Relaxed structures from a DFT study of Ru substituting for Al at the Σ9 (221)[1-10] symmetric tilt grain boundary in CsCl-type RuAl

They can include metastable forms and reference structures, such as a clean host or a free molecule. Learned potentials proposed many of the starting structures, and made any amorphous part.

A periodic cell (Al71Ru73), relaxed in r2SCAN with the first 21 atoms held:
144
Lattice="6.328 6.328 0 -6.328 6.328 0 0 0 24.4298" pbc="T T T"
Al 0 2.816 0
Ru -2.109 4.213 0
Ru 2.109 4.213 0
Al -4.219 5.723 0
Al 0 5.723 0
Al 4.219 5.723 0
Al -2.109 9.144 0
Al 2.109 9.144 0
Ru 0 10.541 0
Ru -4.219 7.875 1.265
Ru 0 7.875 1.265
Ru 4.219 7.875 1.265
Al -2.109 6.27 1.67
Al 2.109 6.27 1.67
Al 0 12.598 1.67
Al -2.109 6.27 22.76
Al 2.109 6.27 22.76
Al 0 12.598 22.76
Ru -4.219 7.875 23.165
Ru 0 7.875 23.165
Ru 4.219 7.875 23.165
Ru -4.218 4.906 2.187
Ru 0 4.904 2.188
Ru 4.219 4.906 2.187
Al 0.001 9.95 2.648
Al -2.108 3.622 2.651
Al 2.109 3.622 2.651
Ru 0.001 2.116 2.941
Ru -2.11 8.445 2.939
Ru 2.113 8.445 2.939
Al -4.218 7.009 3.685
Al 0.001 7.009 3.677
Al 4.22 7.009 3.684
Ru -2.109 5.635 4.163
Ru 2.109 5.635 4.163
Ru 0 11.965 4.162
Al 0 4.188 4.645
Al -2.11 10.52 4.641
Al 2.11 10.52 4.64
Ru -2.107 2.815 5.092
Ru 2.107 2.815 5.092
Ru 0 9.143 5.083
Al 0 1.441 5.565
Al -2.109 7.771 5.553
Al 2.109 7.771 5.553
Ru -4.217 6.325 6.113
Ru 0 6.323 6.102
Ru 4.217 6.326 6.113
Al -2.107 4.88 6.662
Al 2.108 4.88 6.66
Al 0 11.209 6.653
Ru 0.001 3.511 7.129
Ru -2.111 9.837 7.109
Ru 2.113 9.838 7.109
Al -2.106 2.13 7.57
Al 2.107 2.129 7.57
Al 0.001 8.456 7.55
Ru 0 0.681 8.065
Ru -2.11 7.016 8.054
Ru 2.11 7.015 8.054
Al -4.218 5.633 8.545
Al 4.218 5.632 8.545
Al 0 5.657 8.533
Ru 0 10.507 9.242
Ru -2.12 4.21 9.278
Ru 2.118 4.209 9.277
Al -2.123 9.036 9.535
Al 2.123 9.036 9.535
Al -0.001 2.7 9.575
Ru -4.218 7.744 10.035
Ru 4.218 7.743 10.035
Ru 0 7.795 10.03
Al -2.103 6.392 10.541
Al 2.103 6.392 10.541
Al 0.001 0.011 10.569
Ru 0.003 4.795 10.937
Ru -4.253 4.752 10.967
Ru 4.256 4.751 10.967
Ru -0.001 2.111 12.218
Al -2.092 3.532 12.155
Al 2.092 3.53 12.157
Al -4.207 6.934 12.214
Al 0 6.948 12.197
Al 4.207 6.933 12.215
Ru -2.095 8.502 12.213
Ru 2.095 8.501 12.214
Ru 0 10.073 12.418
Ru -4.181 4.783 13.489
Ru 0 4.796 13.474
Ru 4.182 4.782 13.49
Al 0.001 0.016 13.875
Al -2.079 6.414 13.886
Al 2.079 6.413 13.886
Ru -4.21 7.754 14.394
Ru 0 7.824 14.354
Ru 4.211 7.752 14.394
Al 0 2.709 14.848
Al -2.108 9.051 14.893
Al 2.109 9.051 14.892
Ru -2.125 4.22 15.143
Ru 2.125 4.22 15.144
Ru 0 10.53 15.204
Al -4.226 5.655 15.901
Al 0 5.659 15.88
Al 4.225 5.654 15.902
Ru 0 0.701 16.367
Ru -2.1 7.024 16.368
Ru 2.1 7.025 16.368
Al -2.113 2.138 16.86
Al 2.113 2.138 16.86
Al 0 8.467 16.86
Ru -0.001 3.521 17.298
Ru -2.107 9.85 17.318
Ru 2.107 9.85 17.317
Al -2.109 4.888 17.767
Al 2.109 4.888 17.767
Al 0 11.23 17.797
Ru -4.212 6.336 18.324
Ru 0 6.332 18.318
Ru 4.213 6.335 18.324
Al 0 1.448 18.867
Al -2.108 7.779 18.873
Al 2.109 7.779 18.872
Ru -2.107 2.822 19.337
Ru 2.106 2.822 19.337
Ru 0.001 9.147 19.341
Al -0.001 4.198 19.781
Al -2.109 10.525 19.789
Al 2.109 10.525 19.788
Ru -2.11 5.639 20.266
Ru 2.108 5.639 20.266
Ru 0 11.972 20.273
Al -4.219 7.015 20.748
Al -0.001 7.012 20.747
Al 4.217 7.016 20.747
Ru 0 2.12 21.491
Ru -2.11 8.446 21.49
Ru 2.109 8.446 21.49
Al -2.109 3.623 21.778
Al 2.109 3.623 21.778
Al -0.001 9.952 21.778
Ru -4.218 4.907 22.243
Ru 0 4.906 22.241
Ru 4.218 4.907 22.242

A periodic cell (Al71Ru73), relaxed in r2SCAN with the first 21 atoms held:
144
Lattice="6.328 6.328 0 -6.328 6.328 0 0 0 24.4298" pbc="T T T"
Al 0 2.816 0
Ru -2.109 4.213 0
Ru 2.109 4.213 0
Al -4.219 5.723 0
Al 0 5.723 0
Al 4.219 5.723 0
Al -2.109 9.144 0
Al 2.109 9.144 0
Ru 0 10.541 0
Ru -4.219 7.875 1.265
Ru 0 7.875 1.265
Ru 4.219 7.875 1.265
Al -2.109 6.27 1.67
Al 2.109 6.27 1.67
Al 0 12.598 1.67
Al -2.109 6.27 22.76
Al 2.109 6.27 22.76
Al 0 12.598 22.76
Ru -4.219 7.875 23.165
Ru 0 7.875 23.165
Ru 4.219 7.875 23.165
Ru -4.218 4.901 2.186
Ru 0 4.902 2.186
Ru 4.219 4.902 2.186
Al 2.111 3.62 2.648
Al -2.109 3.619 2.651
Al 0.002 9.947 2.651
Ru 0 2.114 2.939
Ru -2.106 8.442 2.939
Ru 2.111 8.437 2.94
Al -4.218 7.004 3.678
Al 0 7.003 3.686
Al 4.221 7.003 3.685
Ru -2.109 5.629 4.164
Ru 2.11 5.631 4.159
Ru 0 11.957 4.163
Al 0 4.188 4.645
Al -2.108 10.515 4.644
Al 2.11 10.503 4.641
Ru -2.108 2.807 5.091
Ru 2.109 2.809 5.082
Ru 0 9.136 5.091
Al 0 1.431 5.557
Al -2.108 7.759 5.557
Al 2.11 7.756 5.564
Ru -4.218 6.299 6.098
Ru 0.009 6.318 6.118
Ru 4.211 6.318 6.118
Al 2.11 4.883 6.646
Al -2.106 4.869 6.662
Al -0.002 11.197 6.662
Ru 0.009 3.497 7.119
Ru -2.116 9.826 7.119
Ru 2.11 9.811 7.127
Al -4.218 8.413 7.533
Al -2.113 2.12 7.555
Al 0.004 8.447 7.555
Ru -0.003 0.68 8.063
Ru -2.105 7.007 8.062
Ru 2.11 6.974 8.154
Al -4.218 5.642 8.532
Al -0.013 5.623 8.546
Al 4.233 5.623 8.546
Ru 2.11 4.182 9.195
Ru -2.122 4.189 9.282
Ru 0.013 10.517 9.282
Al 0.015 2.717 9.551
Al -2.124 9.043 9.551
Al 2.11 9.006 9.586
Ru -0.009 7.748 9.993
Ru 4.23 7.748 9.993
Ru -4.218 7.775 10.019
Al 0.022 0.062 10.553
Al -2.129 6.389 10.553
Ru 2.11 6.172 10.718
Ru -4.216 4.771 10.957
Ru -0.064 4.764 10.961
Ru 4.289 4.763 10.96
Ru -0.004 2.147 12.202
Al 2.11 3.553 12.153
Al -4.218 6.957 12.212
Al 0.019 6.951 12.19
Al 4.199 6.951 12.189
Ru -2.105 8.474 12.202
Ru 2.109 8.477 12.207
Al -2.121 3.53 12.406
Al 0.011 9.858 12.411
Ru -4.218 4.83 13.486
Ru 0.026 4.804 13.485
Ru 4.19 4.805 13.484
Al -0.011 0.082 13.886
Al -2.1 6.41 13.886
Al 2.109 6.408 13.873
Ru -4.219 7.783 14.398
Ru 0.005 7.778 14.382
Ru 4.212 7.778 14.382
Al -0.01 2.73 14.865
Al -2.101 9.058 14.864
Al 2.109 9.074 14.865
Ru -2.106 4.244 15.173
Ru 2.108 4.236 15.153
Ru -0.005 10.572 15.173
Al -4.219 5.678 15.902
Al -0.001 5.672 15.896
Al 4.218 5.672 15.895
Ru -0.003 0.719 16.378
Ru -2.106 7.047 16.377
Ru 2.109 7.046 16.368
Al -2.113 2.158 16.851
Al 2.109 2.155 16.861
Al 0.003 8.486 16.851
Ru -0.001 3.533 17.308
Ru -2.109 9.861 17.308
Ru 2.109 9.862 17.306
Al -2.111 4.904 17.772
Al 2.109 4.903 17.766
Al 0.001 11.232 17.773
Ru -4.219 6.347 18.326
Ru 0.001 6.347 18.321
Ru 4.217 6.347 18.321
Al 0 1.462 18.876
Al -2.11 7.79 18.876
Al 2.109 7.79 18.869
Ru -2.108 2.829 19.336
Ru 2.109 2.833 19.338
Ru -0.001 9.157 19.336
Al -0.001 4.206 19.784
Al -2.109 10.534 19.784
Al 2.109 10.531 19.783
Ru -2.111 5.647 20.266
Ru 2.109 5.647 20.265
Ru 0 11.975 20.266
Al -4.219 7.023 20.749
Al 0 7.021 20.747
Al 4.218 7.021 20.747
Ru -0.001 2.123 21.492
Ru -2.108 8.451 21.492
Ru 2.11 8.451 21.491
Al -2.109 3.627 21.777
Al 2.109 3.627 21.779
Al 0 9.955 21.777
Ru -4.218 4.911 22.239
Ru 0 4.91 22.24
Ru 4.218 4.91 22.24

A periodic cell (Al71Ru73), relaxed in r2SCAN with the first 21 atoms held:
144
Lattice="6.328 6.328 0 -6.328 6.328 0 0 0 24.4298" pbc="T T T"
Al 0 2.816 0
Ru -2.109 4.213 0
Ru 2.109 4.213 0
Al -4.219 5.723 0
Al 0 5.723 0
Al 4.219 5.723 0
Al -2.109 9.144 0
Al 2.109 9.144 0
Ru 0 10.541 0
Ru -4.219 7.875 1.265
Ru 0 7.875 1.265
Ru 4.219 7.875 1.265
Al -2.109 6.27 1.67
Al 2.109 6.27 1.67
Al 0 12.598 1.67
Al -2.109 6.27 22.76
Al 2.109 6.27 22.76
Al 0 12.598 22.76
Ru -4.219 7.875 23.165
Ru 0 7.875 23.165
Ru 4.219 7.875 23.165
Ru -4.216 4.907 2.187
Ru 0.001 4.905 2.185
Ru 4.218 4.907 2.187
Al 0.001 9.954 2.64
Al -2.107 3.623 2.651
Al 2.11 3.623 2.651
Ru 0.002 2.117 2.936
Ru -2.11 8.447 2.935
Ru 2.114 8.447 2.936
Al -4.218 7.012 3.684
Al 0.001 7.011 3.67
Al 4.22 7.012 3.683
Ru -2.108 5.638 4.162
Ru 2.109 5.638 4.162
Ru 0 11.964 4.158
Al 0 4.186 4.636
Al -2.11 10.524 4.643
Al 2.111 10.525 4.643
Ru -2.109 2.819 5.091
Ru 2.11 2.819 5.091
Ru 0 9.148 5.07
Al 0.001 1.442 5.549
Al -2.109 7.774 5.556
Al 2.11 7.775 5.556
Ru -4.212 6.329 6.11
Ru 0.001 6.324 6.085
Ru 4.213 6.329 6.109
Al 0.001 11.203 6.648
Al -2.106 4.888 6.663
Al 2.107 4.888 6.663
Ru 0.001 3.507 7.111
Ru -2.116 9.843 7.118
Ru 2.118 9.843 7.118
Al 0 8.466 7.509
Al -2.108 2.13 7.57
Al 2.109 2.13 7.57
Ru 0.001 0.669 8.041
Ru -2.094 7.029 8.068
Ru 2.095 7.029 8.068
Al -4.213 5.641 8.538
Al 4.213 5.642 8.538
Al 0 5.652 8.499
Ru -2.058 4.217 9.283
Ru 2.058 4.218 9.282
Ru -0.001 10.507 9.264
Al 0 2.659 9.522
Al -2.149 9.055 9.547
Al 2.148 9.055 9.546
Ru -4.221 7.748 10.038
Ru 4.221 7.748 10.037
Ru 0.001 7.805 10.004
Al 0.001 0.036 10.534
Al -2.131 6.382 10.546
Al 2.132 6.382 10.547
Ru 0.001 4.748 10.953
Ru -4.214 4.772 10.957
Ru 4.219 4.773 10.956
Ru -0.001 2.123 12.215
Al -2.132 3.482 12.218
Al 2.131 3.483 12.21
Ru 0 6.829 12.216
Al -4.246 6.921 12.215
Al 4.244 6.923 12.215
Ru -2.058 8.418 12.216
Ru 2.056 8.419 12.215
Al -0.001 9.904 12.213
Ru -0.001 4.746 13.475
Ru -4.218 4.772 13.474
Ru 4.216 4.773 13.473
Al -0.001 0.038 13.895
Al -2.132 6.382 13.884
Al 2.131 6.383 13.884
Ru -4.222 7.749 14.393
Ru 4.221 7.749 14.392
Ru -0.001 7.807 14.426
Al -0.001 2.66 14.91
Al -2.15 9.056 14.884
Al 2.149 9.055 14.885
Ru -2.059 4.219 15.147
Ru 2.057 4.219 15.146
Ru 0 10.508 15.163
Al -4.213 5.642 15.893
Al 4.212 5.641 15.892
Al -0.001 5.652 15.929
Ru -0.001 0.669 16.389
Ru -2.095 7.03 16.363
Ru 2.094 7.029 16.363
Al -2.109 2.131 16.86
Al 2.108 2.131 16.86
Al 0 8.467 16.921
Ru -0.001 3.508 17.32
Ru -2.118 9.844 17.312
Ru 2.116 9.844 17.313
Al -2.107 4.887 17.766
Al 2.106 4.888 17.766
Al -0.001 11.203 17.781
Ru -4.213 6.329 18.321
Ru -0.001 6.323 18.344
Ru 4.213 6.329 18.321
Al 0 1.443 18.88
Al -2.11 7.775 18.874
Al 2.108 7.775 18.874
Ru -2.11 2.818 19.338
Ru 2.109 2.819 19.338
Ru 0 9.148 19.359
Al -0.001 4.185 19.794
Al -2.111 10.523 19.787
Al 2.11 10.524 19.787
Ru -2.109 5.637 20.267
Ru 2.108 5.637 20.267
Ru -0.001 11.964 20.271
Al -4.219 7.012 20.747
Al 4.218 7.012 20.747
Al 0 7.012 20.759
Ru 0 2.116 21.494
Ru -2.111 8.446 21.495
Ru 2.111 8.447 21.496
Al -2.108 3.622 21.779
Al 2.108 3.622 21.779
Al 0 9.954 21.789
Ru -4.217 4.906 22.243
Ru 0 4.905 22.245
Ru 4.217 4.906 22.243

A periodic cell (Al71Ru73), relaxed in r2SCAN with the first 21 atoms held:
144
Lattice="6.328 6.328 0 -6.328 6.328 0 0 0 24.4298" pbc="T T T"
Al 0 2.816 0
Ru -2.109 4.213 0
Ru 2.109 4.213 0
Al -4.219 5.723 0
Al 0 5.723 0
Al 4.219 5.723 0
Al -2.109 9.144 0
Al 2.109 9.144 0
Ru 0 10.541 0
Ru -4.219 7.875 1.265
Ru 0 7.875 1.265
Ru 4.219 7.875 1.265
Al -2.109 6.27 1.67
Al 2.109 6.27 1.67
Al 0 12.598 1.67
Al -2.109 6.27 22.76
Al 2.109 6.27 22.76
Al 0 12.598 22.76
Ru -4.219 7.875 23.165
Ru 0 7.875 23.165
Ru 4.219 7.875 23.165
Ru -4.218 4.906 2.178
Ru 0.001 4.907 2.187
Ru 4.218 4.907 2.187
Al -2.107 3.625 2.647
Al 2.11 3.621 2.648
Al 0 9.953 2.647
Ru 0 2.117 2.937
Ru -2.106 8.445 2.937
Ru 2.111 8.445 2.933
Al -4.218 7.002 3.684
Al 0.001 7.012 3.684
Al 4.219 7.013 3.684
Ru -2.103 5.639 4.158
Ru 2.11 5.633 4.154
Ru -0.006 11.967 4.157
Al 0.002 4.19 4.643
Al -2.11 10.518 4.643
Al 2.11 10.531 4.61
Ru -2.117 2.824 5.091
Ru 2.109 2.805 5.086
Ru 0.008 9.152 5.09
Al 2.109 7.773 5.53
Al 0 1.438 5.561
Al -2.109 7.766 5.561
Ru -4.218 6.31 6.117
Ru 0.017 6.332 6.11
Ru 4.203 6.332 6.111
Al -2.097 4.895 6.643
Al 2.11 4.856 6.635
Al -0.01 11.223 6.642
Ru 0.001 3.509 7.118
Ru -2.108 9.838 7.118
Ru 2.11 9.839 7.11
Al -2.097 2.14 7.56
Al 2.11 2.122 7.568
Al -0.011 8.468 7.559
Ru 2.11 7.025 8.034
Ru -0.01 0.677 8.07
Ru -2.098 7.006 8.07
Al 0.027 5.649 8.532
Al 4.191 5.65 8.533
Al -4.218 5.621 8.555
Ru -2.085 4.218 9.215
Ru 2.11 4.215 9.229
Ru -0.025 10.546 9.214
Al 0.021 2.704 9.554
Al -2.131 9.033 9.554
Ru 2.108 9.059 9.583
Ru -4.218 7.735 10.034
Ru 0.015 7.766 10.031
Ru 4.204 7.766 10.032
Al 2.11 6.344 10.559
Al -6.297 6.354 10.56
Al -2.138 6.354 10.56
Ru -0.061 4.772 10.942
Ru 4.284 4.772 10.941
Ru -4.217 4.771 10.999
Al 2.11 3.512 12.03
Ru -0.019 2.12 12.2
Al -0.009 6.906 12.217
Al 4.227 6.906 12.217
Al -4.219 6.978 12.238
Ru -2.091 8.447 12.2
Ru 2.109 8.403 12.247
Al -2.125 3.513 12.426
Al 0.015 9.84 12.423
Ru -4.219 4.824 13.492
Ru 0.036 4.772 13.491
Ru 4.184 4.771 13.491
Al -0.01 0.061 13.901
Al -2.1 6.387 13.901
Al 2.109 6.384 13.896
Ru 0.006 7.748 14.403
Ru 4.212 7.749 14.403
Ru -4.218 7.759 14.427
Al -0.017 2.704 14.874
Al -2.092 9.031 14.874
Al 2.109 9.052 14.868
Ru -2.109 4.226 15.187
Ru 2.109 4.197 15.157
Ru 0 10.555 15.186
Al 0.002 5.647 15.903
Al 4.217 5.647 15.903
Al -4.218 5.654 15.917
Ru -0.002 0.697 16.392
Ru -2.106 7.025 16.392
Ru 2.109 7.027 16.386
Al -2.11 2.141 16.861
Al 2.109 2.138 16.879
Al 0.001 8.47 16.861
Ru -0.001 3.515 17.316
Ru -2.108 9.843 17.316
Ru 2.109 9.841 17.316
Al -2.11 4.886 17.783
Al 2.109 4.884 17.771
Al 0 11.214 17.783
Ru -4.219 6.332 18.336
Ru 0.002 6.333 18.327
Ru 4.217 6.333 18.327
Al 0 1.45 18.885
Al -2.11 7.778 18.885
Al 2.11 7.779 18.883
Ru -2.108 2.818 19.343
Ru 2.109 2.822 19.347
Ru -0.001 9.145 19.343
Al -0.001 4.196 19.789
Al -2.109 10.524 19.789
Al 2.109 10.52 19.79
Ru -2.11 5.638 20.271
Ru 2.109 5.638 20.268
Ru 0 11.966 20.271
Al -4.219 7.014 20.755
Al 0 7.012 20.752
Al 4.218 7.012 20.752
Ru 0 2.119 21.495
Ru -2.109 8.447 21.496
Ru 2.109 8.446 21.494
Al -2.11 3.623 21.781
Al 2.109 3.625 21.783
Al 0 9.952 21.781
Ru -4.218 4.906 22.243
Ru 0 4.906 22.243
Ru 4.219 4.906 22.243

A periodic cell (Al71Ru73), relaxed in r2SCAN with the first 21 atoms held:
144
Lattice="6.328 6.328 0 -6.328 6.328 0 0 0 24.4298" pbc="T T T"
Al 0 2.816 0
Ru -2.109 4.213 0
Ru 2.109 4.213 0
Al -4.219 5.723 0
Al 0 5.723 0
Al 4.219 5.723 0
Al -2.109 9.144 0
Al 2.109 9.144 0
Ru 0 10.541 0
Ru -4.219 7.875 1.265
Ru 0 7.875 1.265
Ru 4.219 7.875 1.265
Al -2.109 6.27 1.67
Al 2.109 6.27 1.67
Al 0 12.598 1.67
Al -2.109 6.27 22.76
Al 2.109 6.27 22.76
Al 0 12.598 22.76
Ru -4.219 7.875 23.165
Ru 0 7.875 23.165
Ru 4.219 7.875 23.165
Ru -4.218 4.906 2.179
Ru 0.001 4.907 2.187
Ru 4.218 4.907 2.187
Al -2.107 3.625 2.647
Al 2.11 3.621 2.648
Al 0 9.953 2.647
Ru 0 2.117 2.937
Ru -2.106 8.445 2.937
Ru 2.111 8.445 2.933
Al -4.218 7.002 3.684
Al 0.001 7.012 3.684
Al 4.219 7.013 3.684
Ru -2.103 5.639 4.158
Ru 2.11 5.633 4.154
Ru -0.006 11.967 4.157
Al 0.002 4.19 4.643
Al -2.11 10.518 4.643
Al 2.11 10.532 4.61
Ru -2.117 2.824 5.091
Ru 2.109 2.805 5.086
Ru 0.008 9.152 5.09
Al 2.109 7.773 5.53
Al 0 1.438 5.561
Al -2.109 7.766 5.561
Ru -4.218 6.31 6.117
Ru 0.017 6.332 6.11
Ru 4.203 6.332 6.111
Al -2.097 4.895 6.643
Al 2.11 4.856 6.635
Al -0.01 11.223 6.642
Ru 0.001 3.509 7.118
Ru -2.108 9.838 7.118
Ru 2.11 9.838 7.11
Al -2.097 2.14 7.56
Al 2.11 2.122 7.568
Al -0.011 8.468 7.559
Ru 2.11 7.026 8.034
Ru -0.01 0.677 8.07
Ru -2.098 7.006 8.07
Al 0.027 5.649 8.532
Al 4.191 5.65 8.533
Al -4.218 5.621 8.555
Ru -2.085 4.218 9.215
Ru 2.11 4.215 9.23
Ru -0.025 10.546 9.214
Al 0.021 2.704 9.554
Al -2.131 9.033 9.554
Ru 2.107 9.059 9.583
Ru -4.218 7.735 10.034
Ru 0.015 7.766 10.031
Ru 4.204 7.766 10.032
Al 2.11 6.344 10.558
Al -6.298 6.354 10.56
Al -2.138 6.353 10.56
Ru -0.061 4.772 10.942
Ru 4.285 4.772 10.941
Ru -4.217 4.771 10.999
Al 2.11 3.512 12.03
Ru -0.019 2.12 12.201
Al -0.009 6.906 12.217
Al 4.227 6.906 12.218
Al -4.219 6.978 12.238
Ru -2.09 8.447 12.2
Ru 2.109 8.403 12.248
Al -2.125 3.513 12.425
Al 0.015 9.84 12.424
Ru -4.219 4.824 13.492
Ru 0.036 4.772 13.491
Ru 4.184 4.771 13.491
Al -0.01 0.061 13.901
Al -2.099 6.387 13.9
Al 2.109 6.384 13.896
Ru 0.006 7.748 14.403
Ru 4.212 7.749 14.403
Ru -4.218 7.759 14.427
Al -0.017 2.704 14.874
Al -2.092 9.031 14.874
Al 2.109 9.052 14.869
Ru -2.109 4.226 15.187
Ru 2.109 4.197 15.157
Ru 0 10.555 15.187
Al 0.002 5.647 15.903
Al 4.217 5.647 15.903
Al -4.218 5.654 15.917
Ru -0.002 0.697 16.392
Ru -2.106 7.025 16.392
Ru 2.109 7.027 16.386
Al -2.11 2.141 16.861
Al 2.11 2.138 16.879
Al 0.001 8.47 16.861
Ru -0.001 3.515 17.316
Ru -2.108 9.843 17.316
Ru 2.109 9.841 17.316
Al -2.11 4.886 17.783
Al 2.109 4.884 17.771
Al 0.001 11.214 17.783
Ru -4.218 6.332 18.336
Ru 0.002 6.333 18.327
Ru 4.217 6.333 18.327
Al 0 1.45 18.885
Al -2.11 7.778 18.885
Al 2.11 7.779 18.883
Ru -2.107 2.818 19.343
Ru 2.109 2.822 19.347
Ru -0.001 9.145 19.343
Al -0.001 4.196 19.789
Al -2.108 10.524 19.789
Al 2.109 10.52 19.79
Ru -2.11 5.638 20.271
Ru 2.109 5.638 20.268
Ru 0 11.966 20.271
Al -4.219 7.014 20.755
Al 0 7.012 20.752
Al 4.218 7.012 20.752
Ru 0 2.119 21.495
Ru -2.109 8.447 21.496
Ru 2.109 8.446 21.494
Al -2.11 3.623 21.781
Al 2.109 3.625 21.783
Al 0 9.952 21.781
Ru -4.218 4.906 22.243
Ru 0 4.906 22.243
Ru 4.219 4.906 22.243

A periodic cell (Al71Ru73, net moment 1.1 μB), relaxed in r2SCAN with the first 21 atoms held:
144
Lattice="6.328 6.328 0 -6.328 6.328 0 0 0 24.4298" pbc="T T T"
Al 0 2.816 0
Ru -2.109 4.213 0
Ru 2.109 4.213 0
Al -4.219 5.723 0
Al 0 5.723 0
Al 4.219 5.723 0
Al -2.109 9.144 0
Al 2.109 9.144 0
Ru 0 10.541 0
Ru -4.219 7.875 1.265
Ru 0 7.875 1.265
Ru 4.219 7.875 1.265
Al -2.109 6.27 1.67
Al 2.109 6.27 1.67
Al 0 12.598 1.67
Al -2.109 6.27 22.76
Al 2.109 6.27 22.76
Al 0 12.598 22.76
Ru -4.219 7.875 23.165
Ru 0 7.875 23.165
Ru 4.219 7.875 23.165
Ru -4.218 4.906 2.187
Ru 0 4.904 2.188
Ru 4.219 4.906 2.187
Al 0.001 9.95 2.649
Al -2.108 3.622 2.651
Al 2.109 3.622 2.651
Ru 0.001 2.116 2.941
Ru -2.11 8.445 2.94
Ru 2.113 8.445 2.939
Al -4.218 7.01 3.685
Al 0 7.009 3.678
Al 4.22 7.01 3.684
Ru -2.109 5.635 4.164
Ru 2.11 5.635 4.163
Ru 0 11.965 4.162
Al 0 4.189 4.646
Al -2.109 10.521 4.641
Al 2.11 10.521 4.641
Ru -2.107 2.816 5.092
Ru 2.107 2.816 5.092
Ru 0 9.143 5.085
Al 0 1.442 5.564
Al -2.109 7.772 5.553
Al 2.109 7.772 5.553
Ru -4.217 6.326 6.113
Ru 0 6.323 6.103
Ru 4.217 6.326 6.112
Al -2.107 4.88 6.662
Al 2.108 4.88 6.661
Al 0 11.209 6.653
Ru 0.001 3.511 7.13
Ru -2.111 9.838 7.111
Ru 2.112 9.838 7.111
Al -2.107 2.13 7.57
Al 2.108 2.13 7.57
Al 0.001 8.457 7.554
Ru 0 0.683 8.064
Ru -2.109 7.016 8.054
Ru 2.109 7.016 8.055
Al -4.219 5.636 8.543
Al 4.219 5.635 8.543
Al 0 5.655 8.534
Ru 0 10.51 9.248
Ru -2.121 4.209 9.28
Ru 2.119 4.209 9.279
Al -2.12 9.036 9.537
Al 2.119 9.036 9.538
Al -0.001 2.7 9.575
Ru -4.218 7.745 10.034
Ru 4.217 7.744 10.035
Ru 0 7.791 10.033
Al -2.103 6.392 10.542
Al 2.103 6.392 10.541
Al 0 0.015 10.568
Ru 0.003 4.795 10.939
Ru -4.246 4.758 10.964
Ru 4.249 4.757 10.964
Ru -0.001 2.111 12.217
Al -2.092 3.533 12.164
Al 2.091 3.531 12.165
Al -4.21 6.935 12.214
Al -0.001 6.946 12.2
Al 4.21 6.934 12.215
Ru -2.098 8.497 12.213
Ru 2.097 8.497 12.214
Ru 0 10.042 12.39
Ru -4.184 4.785 13.486
Ru 0 4.796 13.475
Ru 4.184 4.785 13.487
Al 0 0.021 13.875
Al -2.083 6.41 13.886
Al 2.083 6.41 13.886
Ru -4.211 7.755 14.394
Ru 0 7.817 14.358
Ru 4.211 7.754 14.395
Al 0 2.709 14.85
Al -2.108 9.051 14.89
Al 2.108 9.051 14.889
Ru -2.123 4.219 15.145
Ru 2.122 4.219 15.145
Ru 0 10.53 15.194
Al -4.225 5.654 15.899
Al 0 5.657 15.882
Al 4.224 5.654 15.9
Ru 0 0.699 16.368
Ru -2.101 7.025 16.369
Ru 2.1 7.026 16.368
Al -2.113 2.137 16.86
Al 2.112 2.138 16.86
Al -0.001 8.468 16.859
Ru -0.001 3.52 17.299
Ru -2.108 9.849 17.317
Ru 2.107 9.849 17.316
Al -2.109 4.888 17.766
Al 2.109 4.888 17.766
Al 0 11.227 17.794
Ru -4.213 6.335 18.323
Ru 0 6.333 18.318
Ru 4.213 6.335 18.323
Al 0 1.448 18.867
Al -2.109 7.779 18.872
Al 2.109 7.779 18.872
Ru -2.107 2.822 19.337
Ru 2.107 2.822 19.337
Ru 0.001 9.147 19.34
Al -0.001 4.198 19.781
Al -2.109 10.524 19.788
Al 2.109 10.525 19.788
Ru -2.11 5.639 20.266
Ru 2.108 5.639 20.266
Ru -0.001 11.971 20.272
Al -4.219 7.015 20.747
Al -0.001 7.012 20.747
Al 4.218 7.016 20.747
Ru 0 2.12 21.491
Ru -2.11 8.446 21.49
Ru 2.109 8.446 21.49
Al -2.109 3.623 21.777
Al 2.109 3.623 21.778
Al -0.001 9.952 21.778
Ru -4.218 4.907 22.242
Ru 0 4.906 22.241
Ru 4.218 4.907 22.242
